Relaxed structures from a DFT study of a neutral C atom on As's site in clean AlAs(110)

They can include metastable forms and reference structures, such as a clean host or a free molecule. Learned potentials proposed many of the starting structures, and made any amorphous part.

A slab (Al54As53CH12, net moment 1 μB), relaxed in r2SCAN+rVV10 with the first 24 atoms held:
120
Lattice="12.0183 0 0 0 11.331 0 0 0 30" pbc="T T F"
H 0 0.912 6
H 4.006 0.912 6
H 8.012 0.912 6
H 2.003 3.366 6.041
H 6.009 3.366 6.041
H 10.015 3.366 6.041
H 0 6.578 6
H 4.006 6.578 6
H 8.012 6.578 6
H 2.003 9.031 6.041
H 6.009 9.031 6.041
H 10.015 9.031 6.041
Al 0 0 7.29
Al 4.006 0 7.29
Al 8.012 0 7.29
As 2.003 4.249 7.29
As 6.009 4.249 7.29
As 10.015 4.249 7.29
Al 0 5.665 7.29
Al 4.006 5.665 7.29
Al 8.012 5.665 7.29
As 2.003 9.915 7.29
As 6.009 9.915 7.29
As 10.015 9.915 7.29
As -0.001 1.34 9.325
As 4.007 1.34 9.325
As 8.012 1.34 9.325
Al 2.003 2.752 9.254
Al 6.01 2.753 9.257
Al 10.015 2.753 9.257
As 0 7.007 9.323
As 4.007 7.007 9.323
As 8.012 7.005 9.326
Al 2.003 8.42 9.257
Al 6.01 8.42 9.258
Al 10.015 8.42 9.258
As 2.003 4.169 11.268
As 6.01 4.168 11.274
As 10.015 4.168 11.274
Al -0.001 5.583 11.307
Al 4.007 5.583 11.307
Al 8.012 5.584 11.311
As 2.003 9.835 11.273
As 6.01 9.833 11.275
As 10.014 9.833 11.275
Al -0.001 11.249 11.31
Al 4.007 11.249 11.31
Al 8.012 11.25 11.311
As 4.008 1.339 13.303
As 8.012 1.34 13.305
As 12.017 1.339 13.303
Al 2.003 2.753 13.277
Al 6.01 2.756 13.288
Al 10.014 2.756 13.288
As -0.001 7.004 13.299
As 4.007 7.004 13.299
As 8.012 7.002 13.307
Al 2.003 8.419 13.284
Al 6.01 8.419 13.288
Al 10.014 8.419 13.288
As 2.003 4.17 15.281
As 6.012 4.167 15.301
As 10.013 4.167 15.301
Al 4.009 5.584 15.294
Al 8.012 5.589 15.309
Al 12.016 5.585 15.294
As 2.003 9.836 15.29
As 6.012 9.833 15.299
As 10.012 9.833 15.299
Al 4.009 11.247 15.298
Al 12.015 11.248 15.298
Al 8.012 11.252 15.301
As 4.011 1.336 17.295
As 8.012 1.332 17.304
As 12.014 1.336 17.295
Al 2.003 2.745 17.279
Al 6.012 2.756 17.315
Al 10.013 2.756 17.315
As 4.01 7.017 17.281
As 8.012 7.011 17.31
As 12.015 7.017 17.281
Al 2.003 8.429 17.303
Al 6.011 8.434 17.32
Al 10.014 8.434 17.32
As 2.003 4.172 19.264
As 6.005 4.153 19.332
As 10.02 4.153 19.332
Al 4.008 5.597 19.266
Al 8.012 5.579 19.297
Al 12.017 5.597 19.266
As 2.003 9.824 19.323
Al 8.012 11.245 19.302
Al 0.007 11.26 19.297
Al 3.999 11.26 19.296
As 6.001 9.815 19.357
As 10.023 9.815 19.357
As 0.029 1.378 21.311
As 3.978 1.378 21.311
As 8.012 1.369 21.307
As 0.015 6.996 21.299
As 3.991 6.996 21.299
As 8.012 6.996 21.325
Al 5.994 2.777 21.405
Al 10.03 2.777 21.404
Al 2.003 2.868 21.374
Al 2.003 8.434 21.379
Al 6.002 8.416 21.425
Al 10.022 8.416 21.425
C 2.003 4.336 22.708
Al 0.188 5.067 22.774
Al 3.818 5.067 22.774
Al 0.004 10.834 22.842
Al 4.002 10.834 22.842
Al 8.012 5.15 22.901
Al 8.012 10.838 22.851
As 5.919 4.01 23.531
As 10.106 4.009 23.531
As 2.003 9.664 23.517
As 6.006 9.681 23.536
As 10.019 9.681 23.536

A slab (Al54As53CH12, net moment 1 μB), relaxed in r2SCAN+rVV10 with the first 24 atoms held:
120
Lattice="12.0183 0 0 0 11.331 0 0 0 30" pbc="T T F"
H 0 0.912 6
H 4.006 0.912 6
H 8.012 0.912 6
H 2.003 3.366 6.041
H 6.009 3.366 6.041
H 10.015 3.366 6.041
H 0 6.578 6
H 4.006 6.578 6
H 8.012 6.578 6
H 2.003 9.031 6.041
H 6.009 9.031 6.041
H 10.015 9.031 6.041
Al 0 0 7.29
Al 4.006 0 7.29
Al 8.012 0 7.29
As 2.003 4.249 7.29
As 6.009 4.249 7.29
As 10.015 4.249 7.29
Al 0 5.665 7.29
Al 4.006 5.665 7.29
Al 8.012 5.665 7.29
As 2.003 9.915 7.29
As 6.009 9.915 7.29
As 10.015 9.915 7.29
As 0.001 1.34 9.326
As 4.006 1.341 9.324
As 8.012 1.34 9.326
Al 2.003 2.754 9.257
Al 6.009 2.754 9.258
Al 10.015 2.753 9.257
As 0 7.006 9.323
As 4.006 7.004 9.327
As 8.013 7.006 9.323
Al 2.004 8.418 9.255
Al 6.009 8.418 9.254
Al 10.015 8.42 9.257
As 2.002 4.171 11.272
As 6.01 4.17 11.274
As 10.015 4.167 11.274
Al 4.007 5.585 11.317
Al 8.014 5.584 11.308
Al 12.016 5.585 11.307
As 2.003 9.832 11.27
As 6.01 9.832 11.268
As 10.015 9.836 11.272
Al 0.001 11.249 11.312
Al 4.006 11.247 11.306
Al 8.011 11.25 11.312
As 0 1.34 13.306
As 4.006 1.341 13.297
As 8.012 1.341 13.306
Al 2.003 2.754 13.281
Al 6.009 2.756 13.285
Al 10.015 2.754 13.287
As 4.007 7.001 13.317
As 8.017 7.003 13.302
As 12.014 7.005 13.301
Al 2.003 8.416 13.28
Al 6.01 8.416 13.277
Al 10.014 8.428 13.287
As 10.016 4.15 15.309
As 2.002 4.173 15.289
As 6.01 4.168 15.295
Al 4.008 5.584 15.323
Al 8.017 5.579 15.296
Al 12.011 5.581 15.294
As 2.002 9.838 15.28
As 6.012 9.84 15.274
As 10.014 9.849 15.297
Al 0.008 11.259 15.309
Al 4.006 11.253 15.291
Al 8.005 11.262 15.308
As 0.031 1.336 17.324
As 4.007 1.344 17.288
As 7.982 1.344 17.32
Al 10.017 2.722 17.32
Al 2.027 2.783 17.311
Al 5.985 2.792 17.329
As 0 7.007 17.282
As 4.008 7.016 17.311
As 8.009 7 17.285
Al 2.013 8.433 17.289
Al 6.004 8.433 17.281
Al 10.009 8.418 17.295
As 10.011 4.117 19.335
As 2.075 4.245 19.3
As 5.945 4.22 19.331
Al 12.011 5.55 19.254
Al 8.007 5.558 19.269
As 2.035 9.758 19.345
As 5.982 9.776 19.322
As 10.008 9.838 19.304
Al 0.034 11.213 19.302
Al 4.005 11.228 19.258
Al 7.97 11.238 19.308
Al 4.026 5.857 19.481
C 4.039 7.04 21.109
As 7.946 7.048 21.223
As 0.078 7.063 21.194
As 0.009 1.321 21.337
As 4.018 1.333 21.3
As 7.961 1.344 21.342
Al 2.015 2.738 21.267
Al 2.384 8.171 21.288
Al 5.684 8.201 21.261
Al 10.004 8.426 21.335
Al 9.997 2.731 21.404
Al 5.974 2.835 21.383
Al 4.17 5.646 22.444
Al 7.967 5.224 22.782
Al 11.805 5.272 22.759
Al 0.053 10.681 22.767
Al 7.965 10.706 22.773
Al 4.008 10.753 22.803
As 2.058 4.445 23.057
As 5.872 4.225 23.43
As 2.063 9.489 23.394
As 5.961 9.5 23.386
As 9.937 4.015 23.533
As 10.015 9.62 23.476

A slab (Al54As53CH12, net moment 1 μB), relaxed in r2SCAN+rVV10 with the first 24 atoms held:
120
Lattice="12.0183 0 0 0 11.331 0 0 0 30" pbc="T T F"
H 0 0.912 6
H 4.006 0.912 6
H 8.012 0.912 6
H 2.003 3.366 6.041
H 6.009 3.366 6.041
H 10.015 3.366 6.041
H 0 6.578 6
H 4.006 6.578 6
H 8.012 6.578 6
H 2.003 9.031 6.041
H 6.009 9.031 6.041
H 10.015 9.031 6.041
Al 0 0 7.29
Al 4.006 0 7.29
Al 8.012 0 7.29
As 2.003 4.249 7.29
As 6.009 4.249 7.29
As 10.015 4.249 7.29
Al 0 5.665 7.29
Al 4.006 5.665 7.29
Al 8.012 5.665 7.29
As 2.003 9.915 7.29
As 6.009 9.915 7.29
As 10.015 9.915 7.29
As 0 1.343 9.324
As 4.006 1.343 9.324
As 8.012 1.341 9.323
Al 2.003 2.757 9.265
Al 6.01 2.755 9.257
Al 10.014 2.755 9.257
As 0.001 7.003 9.324
As 4.006 7.003 9.324
As 8.012 7.007 9.323
Al 2.003 8.417 9.255
Al 6.008 8.418 9.256
Al 10.017 8.418 9.256
As 2.003 4.163 11.295
As 6.013 4.168 11.275
As 10.012 4.168 11.275
Al 0.001 5.579 11.308
Al 4.005 5.579 11.308
Al 8.012 5.59 11.312
As 2.003 9.837 11.266
As 6.008 9.836 11.27
As 10.017 9.836 11.27
Al 8.012 11.248 11.305
Al 0.001 11.251 11.307
Al 4.005 11.251 11.307
As 0 1.338 13.301
As 4.006 1.338 13.301
As 8.012 1.321 13.307
Al 6.013 2.748 13.285
Al 10.012 2.748 13.285
Al 2.003 2.753 13.321
As 0.001 7.01 13.291
As 4.005 7.01 13.291
As 8.012 7.02 13.303
Al 2.003 8.426 13.277
Al 6.001 8.43 13.286
Al 10.024 8.43 13.286
As 2.003 4.155 15.343
As 6.003 4.167 15.287
As 10.022 4.167 15.287
Al 0.018 5.582 15.277
Al 3.988 5.582 15.277
Al 8.012 5.57 15.277
As 2.003 9.84 15.289
As 5.979 9.832 15.31
As 10.046 9.832 15.31
Al 8.012 11.218 15.3
Al 0.023 11.285 15.318
Al 3.984 11.285 15.318
As 8.012 1.345 17.267
As 0.065 1.416 17.297
As 3.941 1.416 17.297
Al 5.996 2.748 17.3
Al 10.028 2.748 17.3
As 0.035 6.94 17.311
As 3.972 6.94 17.311
As 8.012 6.999 17.268
Al 2.003 8.397 17.275
Al 5.977 8.37 17.293
Al 10.048 8.37 17.293
Al 2.003 2.996 17.553
C 2.003 4.182 19.177
Al 0.344 5.325 19.178
Al 3.662 5.325 19.178
Al 8.012 5.567 19.239
Al 8.012 11.242 19.235
Al 0.002 11.269 19.23
Al 4.004 11.269 19.23
As 5.935 4.187 19.288
As 10.09 4.187 19.288
As 2.003 9.818 19.293
As 5.999 9.821 19.27
As 10.025 9.821 19.27
Al 2.003 3.009 20.79
As 0.04 6.98 21.106
As 3.966 6.98 21.106
As 0.069 1.449 21.199
As 3.937 1.449 21.199
As 8.012 1.356 21.248
Al 6 2.77 21.302
Al 10.024 2.77 21.302
As 8.012 7.017 21.252
Al 5.983 8.423 21.301
Al 10.041 8.423 21.302
Al 2.003 8.444 21.367
Al 4.203 5.25 22.742
Al 11.822 5.25 22.742
Al 0.044 10.901 22.725
Al 3.963 10.901 22.725
Al 8.012 5.174 22.803
Al 8.012 10.804 22.753
As 2.003 4.265 22.98
As 5.958 9.7 23.407
As 10.067 9.7 23.407
As 6.047 3.96 23.502
As 9.978 3.96 23.502
As 2.003 9.708 23.471

A slab (Al54As53CH12, net moment 0.1 μB), relaxed in r2SCAN+rVV10 with the first 24 atoms held:
120
Lattice="12.0183 0 0 0 11.331 0 0 0 30" pbc="T T F"
H 0 0.912 6
H 4.006 0.912 6
H 8.012 0.912 6
H 2.003 3.366 6.041
H 6.009 3.366 6.041
H 10.015 3.366 6.041
H 0 6.578 6
H 4.006 6.578 6
H 8.012 6.578 6
H 2.003 9.031 6.041
H 6.009 9.031 6.041
H 10.015 9.031 6.041
Al 0 0 7.29
Al 4.006 0 7.29
Al 8.012 0 7.29
As 2.003 4.249 7.29
As 6.009 4.249 7.29
As 10.015 4.249 7.29
Al 0 5.665 7.29
Al 4.006 5.665 7.29
Al 8.012 5.665 7.29
As 2.003 9.915 7.29
As 6.009 9.915 7.29
As 10.015 9.915 7.29
Al 2.03 8.414 9.25
Al 5.982 8.414 9.25
Al 10.015 8.405 9.243
As 0.03 1.339 9.333
As 4.006 1.344 9.318
As 7.983 1.339 9.333
Al 10.016 2.731 9.251
Al 2.028 2.791 9.28
Al 5.985 2.791 9.28
As 0.009 7.008 9.313
As 8.003 7.007 9.313
As 4.006 6.974 9.368
As 10.016 4.173 11.24
As 10.016 9.834 11.24
As 2.074 4.253 11.271
As 5.939 4.253 11.271
Al 0.013 5.579 11.299
Al 8.001 5.579 11.299
As 2.041 9.76 11.299
As 5.972 9.76 11.299
Al 0.041 11.201 11.298
Al 4.007 11.225 11.28
Al 7.972 11.201 11.298
Al 4.007 5.844 11.597
As 0.016 1.345 13.244
As 7.998 1.345 13.244
As 4.007 1.351 13.249
Al 10.017 2.744 13.234
Al 2.007 2.789 13.235
Al 6.008 2.789 13.235
As 0.078 7.046 13.245
C 4.007 7.015 13.23
As 7.935 7.046 13.245
Al 2.357 8.173 13.23
Al 5.658 8.173 13.23
Al 10.017 8.402 13.236
Al 4.008 5.856 14.868
As 10.017 4.191 15.217
As 2.073 4.27 15.183
As 5.942 4.27 15.182
Al 0.015 5.599 15.208
Al 8.001 5.599 15.208
As 2.045 9.773 15.152
As 5.97 9.774 15.153
As 10.017 9.846 15.22
Al 0.043 11.212 15.199
Al 4.008 11.24 15.233
Al 7.972 11.212 15.199
As 4.008 7.018 17.092
As 0.035 1.367 17.164
As 4.008 1.376 17.196
As 7.981 1.368 17.164
Al 2.029 2.828 17.181
Al 5.987 2.828 17.18
Al 10.017 2.755 17.205
As 0.008 7.037 17.2
As 8.007 7.037 17.201
Al 10.017 8.444 17.233
Al 2.028 8.453 17.214
Al 5.988 8.453 17.214
Al 4.009 5.624 19.107
As 2.007 4.191 19.222
As 6.009 4.191 19.222
As 10.018 4.171 19.222
Al 0 5.616 19.182
Al 8.018 5.616 19.182
As 2.008 9.862 19.227
As 6.009 9.862 19.227
As 10.017 9.878 19.228
Al 0.013 11.303 19.174
Al 4.009 11.298 19.191
Al 8.004 11.303 19.174
As 4.009 7.063 21.128
As 0.007 1.401 21.192
As 4.009 1.4 21.203
As 8.01 1.401 21.192
As 8.02 7.067 21.186
As 12.016 7.067 21.186
Al 2.009 2.828 21.301
Al 6.009 2.828 21.301
Al 10.018 2.82 21.307
Al 2.007 8.485 21.292
Al 6.01 8.485 21.292
Al 10.018 8.499 21.298
Al 0.001 5.225 22.748
Al 4.009 5.233 22.713
Al 8.017 5.225 22.748
Al 0.006 10.88 22.748
Al 8.012 10.88 22.748
Al 4.009 10.876 22.752
As 2.012 4.075 23.422
As 6.005 4.074 23.422
As 10.018 4.06 23.432
As 2.006 9.71 23.427
As 6.011 9.71 23.427
As 10.018 9.725 23.433

A slab (Al54As53CH12, net moment 0.4 μB), relaxed in r2SCAN+rVV10 with the first 24 atoms held:
120
Lattice="12.0183 0 0 0 11.331 0 0 0 30" pbc="T T F"
H 0 0.912 6
H 4.006 0.912 6
H 8.012 0.912 6
H 2.003 3.366 6.041
H 6.009 3.366 6.041
H 10.015 3.366 6.041
H 0 6.578 6
H 4.006 6.578 6
H 8.012 6.578 6
H 2.003 9.031 6.041
H 6.009 9.031 6.041
H 10.015 9.031 6.041
Al 0 0 7.29
Al 4.006 0 7.29
Al 8.012 0 7.29
As 2.003 4.249 7.29
As 6.009 4.249 7.29
As 10.015 4.249 7.29
Al 0 5.665 7.29
Al 4.006 5.665 7.29
Al 8.012 5.665 7.29
As 2.003 9.915 7.29
As 6.009 9.915 7.29
As 10.015 9.915 7.29
As 0.002 1.344 9.321
As 4.006 1.344 9.317
As 8.01 1.344 9.321
Al 2.005 2.758 9.259
Al 6.007 2.758 9.259
Al 10.015 2.754 9.256
As 4.006 6.996 9.343
As 8.015 7.007 9.322
As 12.016 7.007 9.322
Al 2.006 8.417 9.257
Al 6.006 8.417 9.257
Al 10.016 8.426 9.261
As 2.005 4.174 11.27
As 6.008 4.174 11.271
As 10.016 4.155 11.275
Al 8.016 5.583 11.309
Al 12.016 5.583 11.308
As 2.006 9.839 11.264
As 6.007 9.839 11.263
As 10.016 9.855 11.269
Al 0.012 11.264 11.315
Al 4.007 11.258 11.304
Al 8.001 11.264 11.315
Al 4.006 5.592 11.359
As 0.034 1.346 13.317
As 7.98 1.346 13.316
As 4.007 1.352 13.29
Al 10.016 2.731 13.29
Al 2.029 2.804 13.313
Al 5.984 2.804 13.313
As 0.007 7.012 13.285
As 8.006 7.012 13.286
Al 2.025 8.426 13.28
Al 5.989 8.427 13.28
Al 10.016 8.417 13.267
As 4.007 6.993 13.372
As 10.016 4.183 15.263
As 2.074 4.265 15.293
As 5.94 4.265 15.294
Al 0.013 5.59 15.292
Al 8.001 5.59 15.292
As 2.041 9.771 15.323
As 5.973 9.771 15.322
As 10.016 9.84 15.262
Al 0.04 11.209 15.293
Al 4.007 11.234 15.267
Al 7.974 11.209 15.293
Al 4.007 5.856 15.606
As 0.015 1.36 17.234
As 4.007 1.364 17.234
As 8 1.36 17.233
C 4.008 7.028 17.231
As 0.079 7.06 17.237
As 7.935 7.059 17.238
Al 2.008 2.801 17.259
Al 6.007 2.801 17.26
Al 10.017 2.76 17.262
Al 2.357 8.186 17.257
Al 5.658 8.187 17.257
Al 10.016 8.416 17.265
Al 4.008 5.866 18.863
As 2.073 4.27 19.21
As 5.942 4.27 19.212
Al 0.013 5.614 19.2
Al 8.002 5.614 19.2
As 2.044 9.771 19.189
As 5.972 9.772 19.188
Al 0.042 11.224 19.183
Al 7.973 11.224 19.183
Al 4.008 11.252 19.215
As 10.016 4.19 19.251
As 10.017 9.843 19.258
As 4.008 7.059 21.074
As 0.037 1.396 21.161
As 4.008 1.401 21.192
As 7.979 1.397 21.16
As 0.005 7.065 21.212
As 8.011 7.065 21.213
Al 10.017 2.785 21.295
Al 2.029 2.862 21.269
Al 5.986 2.862 21.269
Al 2.026 8.486 21.31
Al 5.991 8.487 21.308
Al 10.017 8.482 21.336
Al 4.01 5.232 22.66
Al 0.017 10.902 22.747
Al 7.999 10.903 22.747
Al 0.001 5.204 22.751
Al 8.014 5.205 22.751
Al 4.007 10.891 22.758
As 10.017 4.028 23.421
As 2.026 4.072 23.411
As 5.991 4.071 23.413
As 2.008 9.726 23.437
As 6.008 9.727 23.435
As 10.017 9.766 23.436

A slab (Al54As53CH12, net moment 0.2 μB), relaxed in r2SCAN+rVV10 with the first 24 atoms held:
120
Lattice="12.0183 0 0 0 11.331 0 0 0 30" pbc="T T F"
H 0 0.912 6
H 4.006 0.912 6
H 8.012 0.912 6
H 2.003 3.366 6.041
H 6.009 3.366 6.041
H 10.015 3.366 6.041
H 0 6.578 6
H 4.006 6.578 6
H 8.012 6.578 6
H 2.003 9.031 6.041
H 6.009 9.031 6.041
H 10.015 9.031 6.041
Al 0 0 7.29
Al 4.006 0 7.29
Al 8.012 0 7.29
As 2.003 4.249 7.29
As 6.009 4.249 7.29
As 10.015 4.249 7.29
Al 0 5.665 7.29
Al 4.006 5.665 7.29
Al 8.012 5.665 7.29
As 2.003 9.915 7.29
As 6.009 9.915 7.29
As 10.015 9.915 7.29
Al 2.031 8.414 9.25
Al 5.982 8.414 9.25
Al 10.016 8.404 9.243
As 0.03 1.339 9.333
As 4.007 1.344 9.318
As 7.983 1.339 9.333
Al 10.016 2.731 9.251
Al 2.028 2.791 9.28
Al 5.985 2.791 9.28
As 0.009 7.008 9.313
As 8.004 7.008 9.313
As 4.006 6.974 9.368
As 10.016 4.173 11.24
As 10.016 9.834 11.239
As 2.074 4.253 11.271
As 5.939 4.253 11.27
Al 0.013 5.579 11.299
Al 8 5.579 11.299
As 2.042 9.76 11.299
As 5.972 9.76 11.299
Al 0.041 11.201 11.298
Al 4.007 11.226 11.28
Al 7.973 11.202 11.298
Al 4.006 5.846 11.598
As 0.016 1.346 13.244
As 7.998 1.346 13.244
As 4.007 1.352 13.249
Al 10.016 2.745 13.234
Al 2.007 2.789 13.234
Al 6.007 2.789 13.234
As 0.079 7.046 13.245
C 4.007 7.014 13.229
As 7.935 7.046 13.245
Al 2.356 8.173 13.229
Al 5.657 8.174 13.23
Al 10.016 8.403 13.236
Al 4.007 5.858 14.867
As 10.016 4.191 15.216
As 2.072 4.27 15.182
As 5.942 4.27 15.182
Al 0.014 5.599 15.208
Al 8 5.599 15.208
As 2.044 9.774 15.152
As 5.97 9.774 15.152
As 10.016 9.846 15.22
Al 0.042 11.213 15.198
Al 4.007 11.24 15.232
Al 7.972 11.213 15.198
As 4.007 7.018 17.091
As 0.034 1.368 17.163
As 4.007 1.376 17.195
As 7.98 1.368 17.163
Al 2.028 2.828 17.18
Al 5.986 2.829 17.18
Al 10.016 2.755 17.204
As 0.008 7.038 17.2
As 8.007 7.038 17.2
Al 10.016 8.445 17.233
Al 2.027 8.453 17.213
Al 5.987 8.453 17.213
Al 4.007 5.624 19.106
As 2.006 4.191 19.222
As 6.009 4.191 19.222
As 10.017 4.171 19.222
Al 8.016 5.616 19.182
Al 12.017 5.616 19.182
As 2.007 9.862 19.227
As 6.008 9.862 19.227
As 10.017 9.878 19.228
Al 0.012 11.303 19.174
Al 4.008 11.298 19.19
Al 8.003 11.303 19.174
As 4.008 7.064 21.128
As 0.006 1.401 21.192
As 4.008 1.4 21.203
As 8.009 1.401 21.192
As 8.019 7.067 21.186
As 12.015 7.067 21.186
Al 2.008 2.829 21.301
Al 6.008 2.829 21.301
Al 10.017 2.82 21.307
Al 2.006 8.486 21.291
Al 6.009 8.485 21.291
Al 10.017 8.5 21.298
Al 0 5.226 22.748
Al 4.008 5.233 22.712
Al 8.016 5.225 22.747
Al 0.005 10.88 22.747
Al 8.01 10.88 22.747
Al 4.008 10.876 22.752
As 2.011 4.075 23.422
As 6.004 4.075 23.422
As 10.017 4.061 23.432
As 2.005 9.71 23.427
As 6.01 9.71 23.427
As 10.017 9.725 23.432
